Relaxed structures: TiNbGaC

In TiNbGaC, every Ga atom was replaced by Si, Ge or Sn. Each began in the structure of TiNbGaC, and the atoms and the lattice relaxed within its symmetry.

TiNbGaC (P63mc), relaxed in LDA (VASP):
{"group": "P6_3mc", "cell": {"a": 3.054, "c": 13.349}, "sites": [["C", "2a", 0, 0, 0.4183], ["Ga", "2b", "1/3", "2/3", 0.6596], ["Nb", "2b", "1/3", "2/3", 0.3229], ["Ti", "2b", "1/3", "2/3", 0.0012]]}

TiNbGaC (P63mc), relaxed in SG4 (VASP):
{"group": "P6_3mc", "cell": {"a": 3.059, "c": 13.499}, "sites": [["C", "2a", 0, 0, 0.4173], ["Ga", "2b", "1/3", "2/3", 0.6603], ["Nb", "2b", "1/3", "2/3", 0.3239], ["Ti", "2b", "1/3", "2/3", 0.0005]]}

TiNbGaC (P63mc), relaxed in r2SCAN+SOC (our DFT code):
{"group": "P6_3mc", "cell": {"a": 3.085, "c": 13.548}, "sites": [["C", "2a", 0, 0, 0.4177], ["Ga", "2b", "1/3", "2/3", 0.6603], ["Nb", "2b", "1/3", "2/3", 0.3234], ["Ti", "2b", "1/3", "2/3", 0.0006]]}

TiNbSiC (P63mc), relaxed in PBEsol (our DFT code):
{"group": "P6_3mc", "cell": {"a": 3.06, "c": 12.881}, "sites": [["C", "2a", 0, 0, 0.4173], ["Nb", "2b", "1/3", "2/3", 0.3185], ["Si", "2b", "1/3", "2/3", 0.6599], ["Ti", "2b", "1/3", "2/3", 0.0064]]}

TiNbSiC (P63mc), relaxed in LDA (VASP):
{"group": "P6_3mc", "cell": {"a": 3.056, "c": 12.804}, "sites": [["C", "2a", 0, 0, 0.4181], ["Nb", "2b", "1/3", "2/3", 0.3181], ["Si", "2b", "1/3", "2/3", 0.6593], ["Ti", "2b", "1/3", "2/3", 0.0066]]}

TiNbSiC (P63mc), relaxed in SG4 (VASP):
{"group": "P6_3mc", "cell": {"a": 3.055, "c": 12.89}, "sites": [["C", "2a", 0, 0, 0.4171], ["Nb", "2b", "1/3", "2/3", 0.3186], ["Si", "2b", "1/3", "2/3", 0.6599], ["Ti", "2b", "1/3", "2/3", 0.0064]]}

TiNbSiC (P63mc), relaxed in r2SCAN+SOC (our DFT code):
{"group": "P6_3mc", "cell": {"a": 3.09, "c": 12.89}, "sites": [["C", "2a", 0, 0, 0.4172], ["Nb", "2b", "1/3", "2/3", 0.3179], ["Si", "2b", "1/3", "2/3", 0.6601], ["Ti", "2b", "1/3", "2/3", 0.0068]]}

TiNbSiC (P63mc), relaxed in HSE06 (our DFT code):
{"group": "P6_3mc", "cell": {"a": 3.072, "c": 12.818}, "sites": [["C", "2a", 0, 0, 0.4173], ["Nb", "2b", "1/3", "2/3", 0.3178], ["Si", "2b", "1/3", "2/3", 0.66], ["Ti", "2b", "1/3", "2/3", 0.0069]]}

TiNbGeC (P63mc), relaxed in PBEsol (our DFT code):
{"group": "P6_3mc", "cell": {"a": 3.092, "c": 13.038}, "sites": [["C", "2a", 0, 0, 0.4175], ["Ge", "2b", "1/3", "2/3", 0.6597], ["Nb", "2b", "1/3", "2/3", 0.3215], ["Ti", "2b", "1/3", "2/3", 0.0033]]}

TiNbGeC (P63mc), relaxed in LDA (VASP):
{"group": "P6_3mc", "cell": {"a": 3.086, "c": 12.955}, "sites": [["C", "2a", 0, 0, 0.4183], ["Ge", "2b", "1/3", "2/3", 0.6591], ["Nb", "2b", "1/3", "2/3", 0.321], ["Ti", "2b", "1/3", "2/3", 0.0036]]}

TiNbGeC (P63mc), relaxed in SG4 (VASP):
{"group": "P6_3mc", "cell": {"a": 3.086, "c": 13.056}, "sites": [["C", "2a", 0, 0, 0.4173], ["Ge", "2b", "1/3", "2/3", 0.6598], ["Nb", "2b", "1/3", "2/3", 0.3215], ["Ti", "2b", "1/3", "2/3", 0.0033]]}

TiNbGeC (P63mc), relaxed in r2SCAN+SOC (our DFT code):
{"group": "P6_3mc", "cell": {"a": 3.123, "c": 13.054}, "sites": [["C", "2a", 0, 0, 0.4176], ["Ge", "2b", "1/3", "2/3", 0.6599], ["Nb", "2b", "1/3", "2/3", 0.3211], ["Ti", "2b", "1/3", "2/3", 0.0035]]}

TiNbGeC (P63mc), relaxed in HSE06 (our DFT code):
{"group": "P6_3mc", "cell": {"a": 3.099, "c": 13.046}, "sites": [["C", "2a", 0, 0, 0.4178], ["Ge", "2b", "1/3", "2/3", 0.6599], ["Nb", "2b", "1/3", "2/3", 0.3213], ["Ti", "2b", "1/3", "2/3", 0.003]]}

TiNbSnC (P63mc), relaxed in PBEsol (our DFT code):
{"group": "P6_3mc", "cell": {"a": 3.154, "c": 13.859}, "sites": [["C", "2a", 0, 0, 0.4173], ["Nb", "2b", "1/3", "2/3", 0.3287], ["Sn", "2b", "1/3", "2/3", 0.6603], ["Ti", "2b", "1/3", "2/3", 0.9956]]}

TiNbSnC (P63mc), relaxed in LDA (VASP):
{"group": "P6_3mc", "cell": {"a": 3.146, "c": 13.773}, "sites": [["C", "2a", 0, 0, 0.4181], ["Nb", "2b", "1/3", "2/3", 0.3283], ["Sn", "2b", "1/3", "2/3", 0.6598], ["Ti", "2b", "1/3", "2/3", 0.9959]]}

TiNbSnC (P63mc), relaxed in SG4 (VASP):
{"group": "P6_3mc", "cell": {"a": 3.15, "c": 13.872}, "sites": [["C", "2a", 0, 0, 0.4171], ["Nb", "2b", "1/3", "2/3", 0.3288], ["Sn", "2b", "1/3", "2/3", 0.6604], ["Ti", "2b", "1/3", "2/3", 0.9957]]}

TiNbSnC (P63mc), relaxed in r2SCAN+SOC (our DFT code):
{"group": "P6_3mc", "cell": {"a": 3.18, "c": 13.942}, "sites": [["C", "2a", 0, 0, 0.4175], ["Nb", "2b", "1/3", "2/3", 0.3286], ["Sn", "2b", "1/3", "2/3", 0.6605], ["Ti", "2b", "1/3", "2/3", 0.9954]]}

TiNbSnC (P63mc), relaxed in HSE06 (our DFT code):
{"group": "P6_3mc", "cell": {"a": 3.16, "c": 13.913}, "sites": [["C", "2a", 0, 0, 0.4177], ["Nb", "2b", "1/3", "2/3", 0.3291], ["Sn", "2b", "1/3", "2/3", 0.6606], ["Ti", "2b", "1/3", "2/3", 0.9945]]}

TiNbSnC (P63mc), held on the lattice of TiNbGaC, relaxed in r2SCAN (our DFT code):
{"group": "P6_3mc", "cell": {"a": 3.085, "c": 13.549}, "sites": [["C", "2a", 0, 0, 0.4183], ["Nb", "2b", "1/3", "2/3", 0.3265], ["Sn", "2b", "1/3", "2/3", 0.6593], ["Ti", "2b", "1/3", "2/3", 0.9979]]}

TiNbSnC (P63mc), held on the lattice of TiNbGaC, relaxed in PBEsol (our DFT code):
{"group": "P6_3mc", "cell": {"a": 3.063, "c": 13.477}, "sites": [["C", "2a", 0, 0, 0.4181], ["Nb", "2b", "1/3", "2/3", 0.3266], ["Sn", "2b", "1/3", "2/3", 0.6592], ["Ti", "2b", "1/3", "2/3", 0.998]]}

TiNbSnC (P63mc), held on the lattice of TiNbGaC, relaxed in LDA (VASP):
{"group": "P6_3mc", "cell": {"a": 3.054, "c": 13.349}, "sites": [["C", "2a", 0, 0, 0.419], ["Nb", "2b", "1/3", "2/3", 0.3261], ["Sn", "2b", "1/3", "2/3", 0.6586], ["Ti", "2b", "1/3", "2/3", 0.9984]]}

TiNbSnC (P63mc), held on the lattice of TiNbGaC, relaxed in SG4 (VASP):
{"group": "P6_3mc", "cell": {"a": 3.059, "c": 13.499}, "sites": [["C", "2a", 0, 0, 0.4179], ["Nb", "2b", "1/3", "2/3", 0.3267], ["Sn", "2b", "1/3", "2/3", 0.6593], ["Ti", "2b", "1/3", "2/3", 0.9981]]}

TiNbSnC (P63mc), held on the lattice of TiNbGaC, relaxed in r2SCAN+SOC (our DFT code):
{"group": "P6_3mc", "cell": {"a": 3.085, "c": 13.548}, "sites": [["C", "2a", 0, 0, 0.4183], ["Nb", "2b", "1/3", "2/3", 0.3264], ["Sn", "2b", "1/3", "2/3", 0.6593], ["Ti", "2b", "1/3", "2/3", 0.9979]]}

TiNbSnC (P63mc), held on the lattice of TiNbGaC, relaxed in HSE06 (our DFT code):
{"group": "P6_3mc", "cell": {"a": 3.065, "c": 13.587}, "sites": [["C", "2a", 0, 0, 0.4185], ["Nb", "2b", "1/3", "2/3", 0.327], ["Sn", "2b", "1/3", "2/3", 0.6594], ["Ti", "2b", "1/3", "2/3", 0.9972]]}
